Relaxed point defects in Al2VO5 (C2/c)

Each is one defect in a periodic cell, named by the atoms that it adds and removes. Nearby atoms may have rearranged, and its site needn't be the most stable one. Unless it was free, the lattice is the bulk crystal's, which may come from another functional.

One Al vacancy (Al31O80V16, net moment 1 μB), relaxed in r2SCAN:
127
Lattice="-7.0518 -4.8924 -6.2696 9.4846 -4.8924 -0.0773 16.5365 -19.5697 6.1923" pbc="T T T"
O 3.846 -10.519 -5.366
O -0.882 -8.08 -5.349
Al 3.114 -12.177 -4.992
Al -1.607 -9.736 -4.931
O 1.725 -8.905 -4.814
O -2.891 -6.312 -4.729
Al 0.636 -7.32 -4.632
Al -4.169 -4.89 -4.518
O 4.555 -12.952 -4.175
O 4.656 -8.11 -4.157
O -0.14 -5.642 -4.174
O -0.217 -10.543 -4.111
O 6.909 -13.916 -3.543
O 2.163 -11.47 -3.481
O 2.127 -6.444 -3.452
O -2.564 -4.113 -3.492
V 5.981 -17.128 -3.214
V 5.968 -12.244 -3.208
V 1.203 -9.823 -3.143
O 9.764 -17.897 -2.935
O 5.032 -15.439 -2.879
O 5.04 -10.533 -2.882
O 0.345 -8.059 -2.863
O 7.374 -11.473 -2.263
O 7.375 -16.408 -2.236
O 2.622 -13.959 -2.2
O 2.637 -9.028 -2.238
Al 11.428 -22.055 -1.941
Al 11.393 -17.184 -1.858
Al 6.676 -9.798 -1.871
Al 6.701 -19.607 -1.827
Al 6.668 -14.732 -1.843
Al 1.913 -7.388 -1.784
O 10.116 -20.676 -1.673
O 10.091 -15.709 -1.664
O 5.343 -8.323 -1.665
O 5.359 -18.165 -1.634
O 5.366 -13.265 -1.63
O 0.597 -5.874 -1.595
Al 8.802 -12.251 -1.474
Al 8.8 -17.236 -1.406
Al 4.056 -14.729 -1.413
Al 4.049 -9.822 -1.431
Al 4.044 -4.916 -1.369
Al -0.709 -2.438 -1.368
O 12.829 -21.291 -1.091
O 8.096 -13.928 -1.076
O 8.1 -18.857 -1.036
O 3.35 -11.495 -1.018
O 8.072 -9.02 -1.028
O 3.337 -6.587 -1.01
O 15.176 -25.229 -0.464
O 10.444 -22.97 -0.529
O 10.398 -17.871 -0.434
O 5.687 -15.452 -0.374
O 10.43 -12.984 -0.423
O 5.687 -10.523 -0.394
O 5.675 -5.649 -0.373
O 0.961 -3.21 -0.321
V 19.033 -29.187 -0.053
V 14.254 -26.907 -0.119
V 14.235 -22.049 -0.14
V 9.471 -14.679 -0.076
V 4.756 -12.219 -0.053
V 9.485 -9.767 -0.101
V 9.544 -19.762 -0.04
V 4.752 -7.328 -0.032
O 17.948 -26.177 0.059
O 13.286 -23.714 0.192
O 13.318 -18.816 0.211
O 13.289 -13.906 0.196
O 8.549 -11.467 0.235
O 8.539 -16.372 0.279
O 8.583 -6.551 0.281
O 3.809 -4.125 0.314
O 15.639 -22.759 0.847
O 10.931 -20.155 0.834
O 15.637 -17.863 0.842
O 10.891 -15.41 0.872
O 10.892 -10.518 0.885
O 6.149 -8.077 0.912
Al 14.938 -19.531 1.245
Al 10.18 -17.084 1.25
Al 14.928 -14.641 1.246
Al 14.958 -24.429 1.258
Al 10.193 -12.184 1.275
O 13.614 -16.09 1.448
O 18.348 -23.481 1.468
O 13.613 -21.033 1.483
O 8.877 -13.652 1.49
O 13.623 -11.203 1.466
O 8.875 -8.748 1.516
Al 17.047 -21.98 1.682
Al 12.345 -19.484 1.666
Al 12.316 -14.631 1.671
Al 7.589 -12.194 1.699
Al 12.305 -9.74 1.686
Al 7.576 -7.291 1.713
O 16.353 -15.425 2.042
O 16.341 -20.316 2.054
O 11.594 -17.854 2.083
O 11.618 -12.965 2.079
O 18.688 -21.278 2.67
O 13.911 -18.849 2.7
O 13.954 -13.925 2.712
O 9.217 -11.473 2.731
V 22.357 -26.88 2.912
V 17.852 -24.514 2.928
V 17.75 -19.588 3.026
V 12.986 -17.111 3.052
V 8.269 -9.773 3.078
O 21.538 -25.289 3.309
O 16.812 -17.901 3.316
O 16.832 -22.801 3.383
O 12.061 -15.445 3.368
O 19.185 -18.83 3.943
O 19.168 -23.725 3.99
O 14.4 -21.293 4.024
O 14.406 -16.397 3.966
Al 23.234 -24.538 4.357
Al 18.433 -22.064 4.39
O 21.89 -23.075 4.552
O 17.163 -20.584 4.614
Al 20.591 -19.629 4.76
Al 15.814 -17.184 4.76
O 19.888 -21.294 5.175
O 15.158 -18.851 5.196
